Relaxed structures: P-4m2 InGaP2(112) [zincblende (110)] on Fm-3m Rb2Se(110)

1 cell of InGaP2(112) on 1 of Rb2Se(110), with [1-10] along [1-10]; the film is strained by +0.3% and −0.4% in the plane and +0.0% along its normal. The learned potential PET-MAD placed the film on the substrate, for up to three pairs of terminations. DFT then relaxed up to 6 Å on each side of the interface, with the rest of the substrate held and the rest of the film rigid, and the same atoms of each slab alone.

The strained slab of P-4m2 InGaP2(112) [zincblende (110)] alone (11 Ga, 11 In and 22 P atoms), relaxed in r2SCAN+rVV10:
44
Lattice="5.6517 0 0 0 7.9927 0 0 0 34.56" pbc="T T F"
P 4 5.128 6.965
P 3.768 1.375 7.123
In 5.07 7.291 7.624
Ga 5.057 3.212 7.723
In 2.638 5.26 9.13
Ga 2.636 1.256 9.215
P 1.22 3.166 9.192
P 1.22 7.348 9.358
P 4.035 1.196 11.171
In 5.434 3.3 11.288
P 3.996 5.374 11.309
Ga 5.444 7.267 11.285
P 1.214 7.208 13.186
In 2.626 1.304 13.27
Ga 2.636 5.303 13.267
P 1.216 3.395 13.35
P 4.04 5.236 15.192
Ga 5.462 3.331 15.273
In 5.452 7.325 15.276
P 4.041 1.423 15.356
P 1.214 3.264 17.197
Ga 2.636 1.359 17.278
In 2.626 5.353 17.282
P 1.216 7.443 17.362
P 4.04 1.292 19.203
In 5.452 3.381 19.287
Ga 5.462 7.379 19.284
P 4.041 5.471 19.367
P 1.214 7.313 21.209
In 2.626 1.409 21.293
Ga 2.636 5.407 21.29
P 1.216 3.499 21.373
P 3.999 5.339 23.24
Ga 5.44 3.442 23.267
In 5.439 7.41 23.268
P 4.034 1.516 23.389
P 1.222 3.363 25.191
Ga 2.622 1.454 25.336
In 2.632 5.452 25.413
P 1.208 7.538 25.371
In 5.082 3.42 26.921
Ga 5.053 7.497 26.857
P 3.772 1.352 27.43
P 3.995 5.569 27.588
